Relaxed structures: In0.375Al0.3125Ga0.3125P/In0.25Al0.75P on AlP0.9375Sb0.0625(001)

Each layer is strained to the substrate's lattice, and an alloy is one quasirandom cell.

Bulk In0.375Al0.3125Ga0.3125P, strained in its (001) plane (5 Al, 5 Ga, 6 In and 16 P atoms), relaxed in r2SCAN+rVV10:
32
Lattice="7.7881 0 0 0 7.7881 0 0 0 11.4163" pbc="T T T"
Al 3.893 3.945 0.718
Al 0.004 3.966 0.703
Ga 3.889 7.708 0.724
In 7.787 7.717 0.711
P 1.956 4.006 2.056
P 5.835 4.011 2.051
P 2.039 7.686 2.167
P 5.742 7.686 2.166
In 1.985 1.984 3.569
In 5.803 1.986 3.568
Ga 1.984 5.811 3.563
Al 5.811 5.811 3.56
P 0.002 5.747 4.858
P 3.897 5.822 4.974
P 0.001 2.048 5.086
P 3.892 1.947 5.197
Al 0.003 3.968 6.411
Ga 3.891 3.952 6.424
Ga 3.889 7.715 6.432
In 7.787 7.721 6.419
P 1.956 4.004 7.766
P 5.833 4.01 7.76
P 2.039 7.687 7.873
P 5.742 7.687 7.872
In 1.987 1.982 9.277
In 5.801 1.985 9.276
Ga 1.985 5.812 9.267
Al 5.808 5.813 9.266
P 0.002 5.743 10.561
P 3.896 5.816 10.681
P 0.001 2.045 10.794
P 3.892 1.94 10.911

Bulk In0.25Al0.75P, strained in its (001) plane (12 Al, 4 In and 16 P atoms), relaxed in r2SCAN+rVV10:
32
Lattice="7.7881 0 0 0 7.7881 0 0 0 11.242" pbc="T T T"
Al 3.941 3.911 0.677
Al 7.739 3.915 0.674
Al 3.948 7.77 0.68
In 7.732 7.766 0.676
P 1.943 3.896 1.927
P 2.044 -0.001 2.017
P 5.84 3.907 2.131
P 5.741 7.781 2.222
In 1.959 1.97 3.54
Al 5.826 1.965 3.547
In 1.961 5.819 3.541
Al 5.828 5.826 3.539
P 7.691 1.948 5.007
P 3.99 1.956 5.028
P 4.003 5.831 5.007
P 7.681 5.84 4.985
Al 3.935 3.906 6.349
Al 7.74 3.907 6.347
Al 7.744 7.775 6.35
Al 3.938 7.774 6.353
P 1.954 3.99 7.62
P 1.948 7.693 7.643
P 5.841 0 7.774
P 5.826 3.893 7.751
In 1.971 1.96 9.11
Al 5.823 1.961 9.113
Al 1.967 5.827 9.1
Al 5.827 5.827 9.111
P 7.782 5.742 10.423
P 7.681 2.045 10.514
P 3.909 5.841 10.513
P 4.008 1.945 10.604

A superlattice of the two layers (25 Al, 7 Ga, 16 In and 48 P atoms), relaxed in r2SCAN:
96
Lattice="7.7881 0 0 0 7.7881 0 0 0 33.9876" pbc="T T T"
Al 3.925 3.915 0.746
Al 7.755 3.924 0.73
Ga 3.928 7.755 0.749
In 7.759 7.764 0.731
P 1.954 3.978 2.04
P 5.833 3.982 2.111
P 2.042 7.708 2.149
P 5.748 7.707 2.222
Ga 1.985 5.81 3.536
In 1.985 1.983 3.585
In 5.806 1.984 3.638
Al 5.814 5.81 3.581
P 0.014 5.746 4.858
P 3.887 5.823 4.973
P 0.018 2.047 5.12
P 3.878 1.947 5.228
Al 0.008 3.975 6.422
Ga 3.884 3.96 6.436
In 0.003 7.712 6.432
Ga 3.882 7.71 6.443
P 1.955 4.009 7.778
P 5.833 4.014 7.764
P 2.039 7.684 7.886
P 5.741 7.686 7.876
In 1.985 1.983 9.28
In 5.802 1.987 9.281
Ga 1.985 5.813 9.275
Al 5.808 5.815 9.271
P 0.004 5.745 10.56
P 3.894 5.816 10.677
P 0.004 2.045 10.801
P 3.889 1.941 10.914
Al 0.013 3.972 12.116
Al 3.886 3.951 12.128
In 0.008 7.712 12.129
Ga 3.882 7.702 12.136
P 5.836 4.03 13.438
P 1.959 4.018 13.48
P 2.043 7.675 13.597
P 5.741 7.671 13.562
In 5.803 1.992 14.914
In 1.994 1.987 14.977
Ga 1.989 5.808 15.015
Al 5.81 5.808 14.969
P 7.768 5.741 16.289
P 7.764 2.051 16.441
P 3.928 5.816 16.419
P 3.929 1.958 16.574
Al 7.749 3.931 17.81
Al 3.938 7.753 17.823
In 7.741 7.753 17.805
Al 3.93 3.92 17.854
P 1.933 3.919 19.089
P 2.041 7.767 19.164
P 5.85 3.908 19.27
P 5.745 7.78 19.347
In 1.955 1.967 20.664
Al 5.829 1.963 20.676
In 1.956 5.823 20.71
Al 5.83 5.829 20.67
P 7.691 1.947 22.135
P 4.013 5.831 22.145
P 7.67 5.841 22.128
P 3.989 1.955 22.151
Al 3.936 3.903 23.476
Al 7.738 3.904 23.476
Al 3.94 7.777 23.479
Al 7.741 7.777 23.477
P 1.953 3.988 24.744
P 1.946 7.692 24.761
P 5.842 0.001 24.894
P 5.827 3.89 24.877
In 1.966 1.955 26.229
Al 5.826 1.956 26.228
Al 1.962 5.829 26.217
Al 5.828 5.829 26.227
P 7.779 5.746 27.544
P 7.676 2.041 27.631
P 3.908 5.849 27.618
P 4.009 1.934 27.705
Al 3.938 3.907 28.995
Al 7.729 3.911 29.026
Al 3.949 7.771 29.036
In 7.726 7.768 29.043
P 1.955 3.884 30.243
P 2.047 0.011 30.372
P 5.81 3.905 30.463
P 5.733 7.783 30.59
In 1.986 1.989 31.889
Al 5.802 1.982 31.896
In 1.988 5.802 31.851
Al 5.804 5.811 31.882
P 7.698 5.739 33.246
P 7.691 2.05 33.298
P 3.992 1.953 33.42
P 3.988 5.825 33.368
